Relaxed structures from a DFT study of SiH(NMe2)3 adsorbed on amorphous Al2O3 with 7.2 OH per nm²

They can include metastable forms and reference structures, such as a clean host or a free molecule. Learned potentials proposed many of the starting structures, and made any amorphous part.

A slab (Al36C6H33N3O61Si), relaxed in r2SCAN+rVV10 with the first 52 atoms held:
140
Lattice="10.3634 0 0 -0.0736 10.699 0 0 0 33" pbc="T T F"
H 0.559 4.656 5
H 9.607 0.713 5.199
H 5.632 10.403 5.731
O 0.467 5.129 5.829
O 9.748 10.666 5.761
H 9.216 6.821 6.071
O 5.081 10.394 6.52
H 5.85 3.325 6.611
H 1.074 0.032 6.696
O 8.667 6.339 6.703
O 9.895 2.857 6.856
O 7.309 9.059 6.923
O 7.394 1.112 7.008
O 5.21 2.731 7.013
O 2.407 3.369 7.13
Al 9.449 4.684 7.081
Al 1.776 5.05 7.104
O 2.843 6.349 7.106
Al 8.641 10.293 7.097
O 1.708 0.529 7.281
Al 1.059 2.227 7.485
Al 5.694 1.061 7.626
O 7.882 4.029 7.639
O 9.609 8.793 7.656
Al 5.698 9.097 7.78
Al 8.473 2.212 7.85
Al 8.071 7.673 7.858
O 3.776 9.044 8.201
Al 3.864 3.176 8.336
O 0.419 4.942 8.326
O 9.387 0.712 8.424
Al 3.141 7.388 8.432
O 4.031 1.361 8.509
O 6.329 7.542 8.528
Al 2.936 10.63 8.5
O 5.972 10.427 8.972
Al 6.879 4.149 9.114
O 0.801 2.328 9.245
O 5.134 4.168 9.174
Al 10.305 8.272 9.16
O 1.593 7.613 9.329
O 9.011 7.104 9.36
O 7.605 2.534 9.503
O 2.728 4.054 9.619
Al 0.226 0.58 9.739
O 4.096 6.629 9.674
Al 0.954 4.024 9.782
O 1.936 10.629 9.955
O 7.274 5.504 10.122
Al 5.875 6.843 10.183
O 9.971 9.604 10.252
Al 4.009 4.947 10.604
Al 5.9 10.122 10.646
Al 8.887 5.939 10.715
O 10.037 4.535 10.946
Al 8.036 1.823 11.085
Al 1.993 7.261 11.076
O 9.753 1.321 11.216
O 6.373 8.446 11.208
O 4.392 10.532 11.498
O 6.885 0.58 11.579
O 2.474 5.641 11.564
O 5.234 5.972 11.616
O 4.536 3.557 11.749
O 0.274 7.421 11.651
Al 2.556 10.389 11.683
Al 10.096 9.118 11.899
O 2.75 8.524 12.054
O 7.709 3.133 12.21
O 2.305 1.43 12.326
O 8.596 5.947 12.517
O 0.892 10.214 12.527
Al 0.406 1.193 12.714
Al 3.501 2.593 12.811
Al 6.044 3.332 12.761
Al 9.543 4.361 12.81
Al 7.065 8.457 12.894
Al 5.345 0.227 13.037
O 8.812 8.62 12.959
Al 2.242 5.338 13.301
Al 5.138 6.118 13.315
O 0.241 2.909 13.364
Al 9.932 6.995 13.414
O 5.083 1.91 13.482
O 0.521 5.472 13.523
H 1.167 3.261 13.654
O 2.627 3.726 13.799
O 6.609 9.972 13.783
O 9.443 0.877 13.943
O 6.019 4.68 13.905
O 3.488 6.543 13.87
O 6.461 7.136 13.878
Al 2.851 8.312 13.916
O 3.874 9.984 13.906
O 0.994 8.008 14.147
O 8.636 4.156 14.426
Al 7.548 5.612 14.473
Al 8.014 10.688 14.633
Al 9.179 2.5 14.841
H 3.881 10.068 14.874
O 8.917 6.809 14.953
H 0.818 8.329 15.038
O 7.602 1.609 15.28
H 8.671 7.689 15.301
O 3.043 8.574 15.688
H 6.87 2.066 15.766
H 4.029 2.417 15.837
H 4.396 4.766 15.846
O 8.447 9.493 15.836
O 10.074 2.484 16.328
H 5.476 7.198 16.344
H 2.942 7.816 16.263
H 4.887 0.99 16.447
H 0.491 3.034 16.395
N 6.857 5.566 16.5
H 9.091 9.784 16.485
H 7.151 7.685 16.56
C 4.59 2.018 16.681
N 5.804 2.824 16.924
Si 5.412 4.527 16.872
C 6.406 6.951 16.859
H 8.456 4.269 17.063
H 8.814 5.985 17.165
C 8.042 5.237 17.343
H 2.987 5.793 17.291
H 3.94 1.988 17.565
H 6.814 1.228 17.841
H 6.25 7.032 17.939
C 6.524 2.256 18.074
H 7.439 2.81 18.279
N 4.642 5.028 18.328
C 3.456 5.864 18.274
H 7.784 5.246 18.407
H 3.684 6.922 18.478
H 5.897 2.234 18.974
H 2.724 5.533 19.02
H 6.119 4.389 19.686
C 5.232 5.019 19.652
H 5.523 6.029 19.979
H 4.518 4.632 20.39

A slab (Al36C6H33N3O61Si), relaxed in r2SCAN+rVV10 with the first 52 atoms held:
140
Lattice="10.3634 0 0 -0.0736 10.699 0 0 0 33" pbc="T T F"
H 0.559 4.656 5
H 9.607 0.713 5.199
H 5.632 10.403 5.731
O 0.467 5.129 5.829
O 9.748 10.666 5.761
H 9.216 6.821 6.071
O 5.081 10.394 6.52
H 5.85 3.325 6.611
H 1.074 0.032 6.696
O 8.667 6.339 6.703
O 9.895 2.857 6.856
O 7.309 9.059 6.923
O 7.394 1.112 7.008
O 5.21 2.731 7.013
O 2.407 3.369 7.13
Al 9.449 4.684 7.081
Al 1.776 5.05 7.104
O 2.843 6.349 7.106
Al 8.641 10.293 7.097
O 1.708 0.529 7.281
Al 1.059 2.227 7.485
Al 5.694 1.061 7.626
O 7.882 4.029 7.639
O 9.609 8.793 7.656
Al 5.698 9.097 7.78
Al 8.473 2.212 7.85
Al 8.071 7.673 7.858
O 3.776 9.044 8.201
Al 3.864 3.176 8.336
O 0.419 4.942 8.326
O 9.387 0.712 8.424
Al 3.141 7.388 8.432
O 4.031 1.361 8.509
O 6.329 7.542 8.528
Al 2.936 10.63 8.5
O 5.972 10.427 8.972
Al 6.879 4.149 9.114
O 0.801 2.328 9.245
O 5.134 4.168 9.174
Al 10.305 8.272 9.16
O 1.593 7.613 9.329
O 9.011 7.104 9.36
O 7.605 2.534 9.503
O 2.728 4.054 9.619
Al 0.226 0.58 9.739
O 4.096 6.629 9.674
Al 0.954 4.024 9.782
O 1.936 10.629 9.955
O 7.274 5.504 10.122
Al 5.875 6.843 10.183
O 9.971 9.604 10.252
Al 4.009 4.947 10.604
Al 5.9 10.125 10.647
Al 8.89 5.94 10.713
O 10.034 4.532 10.946
Al 8.035 1.825 11.085
Al 1.989 7.261 11.077
O 9.755 1.332 11.202
O 6.372 8.446 11.207
O 4.4 10.535 11.509
O 6.888 0.578 11.584
O 2.468 5.639 11.559
O 5.233 5.975 11.618
O 0.264 7.412 11.644
Al 2.563 10.394 11.687
O 4.533 3.558 11.756
Al 10.107 9.112 11.897
O 2.734 8.53 12.059
O 7.702 3.14 12.205
O 2.313 1.436 12.328
O 8.587 5.947 12.514
O 0.889 10.225 12.53
Al 0.416 1.212 12.69
Al 3.51 2.593 12.833
Al 6.041 3.348 12.763
Al 9.524 4.355 12.812
Al 7.06 8.458 12.891
Al 5.373 0.233 13.047
O 8.81 8.638 12.956
Al 2.234 5.337 13.296
Al 5.121 6.135 13.316
O 0.247 2.919 13.357
Al 9.922 6.986 13.418
O 5.098 1.916 13.499
O 0.515 5.473 13.528
H 1.174 3.272 13.647
O 2.625 3.733 13.804
O 6.641 9.975 13.797
O 9.423 0.907 13.888
O 6.004 4.697 13.907
O 3.463 6.556 13.858
O 6.439 7.157 13.893
Al 2.823 8.322 13.931
O 3.894 9.981 13.907
O 0.95 8.033 14.158
O 8.605 4.123 14.426
Al 7.529 5.617 14.491
Al 8.136 10.569 14.61
Al 9.205 2.482 14.855
O 8.89 6.779 14.943
H 0.636 8.594 14.881
H 3.85 10.111 14.868
H 8.692 7.694 15.251
O 7.713 1.437 15.436
O 3.052 8.588 15.689
O 8.788 9.372 15.681
H 4.768 4.98 15.997
H 6.429 3.503 16.103
H 5.007 6.73 16.089
H 6.007 8.448 16.113
H 7.162 1.579 16.204
O 10.157 2.529 16.299
H 0.6 3.046 16.281
H 2.59 7.996 16.283
N 6.75 5.536 16.487
C 5.275 5.779 16.538
H 8.374 9.082 16.513
H 0.417 6.114 16.779
H 7.978 3.841 16.923
C 6.921 4.101 16.872
H 10.055 7.682 17.146
C 6.147 8.772 17.143
H 6.291 9.858 17.125
H 4.921 5.766 17.577
C -0.036 6.718 17.575
N 7.338 8.153 17.733
H 5.23 8.575 17.709
H 6.444 3.901 17.839
Si 7.545 6.437 17.854
N 9.168 6.062 18.156
H 9.935 4.084 18.269
H 0.712 6.89 18.36
H 8.005 9.887 18.726
C 9.522 4.869 18.914
H 6.788 5.893 19.018
C 7.74 8.852 18.962
H 8.643 4.464 19.418
H 8.613 8.37 19.402
H 10.263 5.12 19.681
H 6.934 8.865 19.708

A slab (Al36C6H33N3O61Si), relaxed in r2SCAN+rVV10 with the first 52 atoms held:
140
Lattice="10.3634 0 0 -0.0736 10.699 0 0 0 33" pbc="T T F"
H 0.559 4.656 5
H 9.607 0.713 5.199
H 5.632 10.403 5.731
O 0.467 5.129 5.829
O 9.748 10.666 5.761
H 9.216 6.821 6.071
O 5.081 10.394 6.52
H 5.85 3.325 6.611
H 1.074 0.032 6.696
O 8.667 6.339 6.703
O 9.895 2.857 6.856
O 7.309 9.059 6.923
O 7.394 1.112 7.008
O 5.21 2.731 7.013
O 2.407 3.369 7.13
Al 9.449 4.684 7.081
Al 1.776 5.05 7.104
O 2.843 6.349 7.106
Al 8.641 10.293 7.097
O 1.708 0.529 7.281
Al 1.059 2.227 7.485
Al 5.694 1.061 7.626
O 7.882 4.029 7.639
O 9.609 8.793 7.656
Al 5.698 9.097 7.78
Al 8.473 2.212 7.85
Al 8.071 7.673 7.858
O 3.776 9.044 8.201
Al 3.864 3.176 8.336
O 0.419 4.942 8.326
O 9.387 0.712 8.424
Al 3.141 7.388 8.432
O 4.031 1.361 8.509
O 6.329 7.542 8.528
Al 2.936 10.63 8.5
O 5.972 10.427 8.972
Al 6.879 4.149 9.114
O 0.801 2.328 9.245
O 5.134 4.168 9.174
Al 10.305 8.272 9.16
O 1.593 7.613 9.329
O 9.011 7.104 9.36
O 7.605 2.534 9.503
O 2.728 4.054 9.619
Al 0.226 0.58 9.739
O 4.096 6.629 9.674
Al 0.954 4.024 9.782
O 1.936 10.629 9.955
O 7.274 5.504 10.122
Al 5.875 6.843 10.183
O 9.971 9.604 10.252
Al 4.009 4.947 10.604
Al 5.885 10.118 10.641
Al 8.893 5.934 10.7
O 10.055 4.548 10.952
Al 8.011 1.815 11.088
Al 1.987 7.269 11.083
O 9.74 1.327 11.208
O 6.373 8.448 11.193
O 4.388 10.53 11.502
O 6.886 0.548 11.579
O 2.476 5.65 11.568
O 5.232 5.974 11.622
O 0.264 7.417 11.659
Al 2.552 10.398 11.69
O 4.512 3.567 11.763
Al 10.097 9.12 11.898
O 2.727 8.536 12.069
O 7.622 3.121 12.175
O 2.312 1.425 12.326
O 8.611 5.924 12.51
O 0.873 10.23 12.537
Al 0.392 1.212 12.71
Al 3.495 2.589 12.829
Al 6.006 3.335 12.78
Al 9.675 4.357 12.81
Al 7.064 8.508 12.874
Al 5.356 0.235 13.04
O 8.815 8.611 12.961
O 0.319 2.924 13.31
Al 2.268 5.355 13.31
Al 5.121 6.148 13.325
O 5.072 1.911 13.492
O 0.548 5.513 13.541
Al 9.951 7.035 13.459
H 1.245 3.251 13.641
O 2.648 3.749 13.806
O 6.485 7.146 13.807
O 6.627 9.99 13.792
O 9.393 0.939 13.921
O 6.034 4.718 13.915
O 3.483 6.574 13.881
Al 2.839 8.339 13.942
O 3.895 9.974 13.907
Al 7.633 5.624 14.085
O 0.965 8.052 14.175
O 8.638 4.125 14.329
Al 8.047 10.659 14.668
Al 9.085 2.495 14.889
O 8.848 6.723 14.943
H 3.9 10.108 14.869
H 0.741 8.501 15
H 8.576 7.574 15.346
O 7.609 1.513 15.437
H 3.021 1.606 15.422
O 3.009 8.602 15.704
O 8.582 9.391 15.744
H 7.045 1.706 16.26
O 10.07 2.584 16.304
H 2.854 7.853 16.28
H 0.299 3.333 16.379
C 2.852 1.283 16.459
H 5.598 3.826 16.517
H 3.207 0.257 16.575
H 1.769 1.288 16.626
H 2.961 4.008 16.561
H 8.885 9.635 16.62
H 7.332 3.972 16.865
H 5.185 9.26 16.893
H 6.507 10.423 17.095
C 6.362 3.682 17.282
N 3.519 2.153 17.409
C 2.929 3.472 17.52
C 5.769 9.828 17.63
N 6.41 2.269 17.685
H 1.883 3.404 17.844
H 8.478 2.275 18.11
H 6.156 4.349 18.132
Si 4.872 1.674 18.322
H 3.466 4.069 18.262
H 6.315 9.105 18.252
N 4.93 10.68 18.447
H 3.235 9.414 18.501
C 7.535 2.044 18.612
H 7.548 1 18.93
C 3.915 9.947 19.179
H 7.449 2.672 19.509
H 4.718 2.303 19.668
H 4.375 9.21 19.848
H 3.318 10.628 19.79
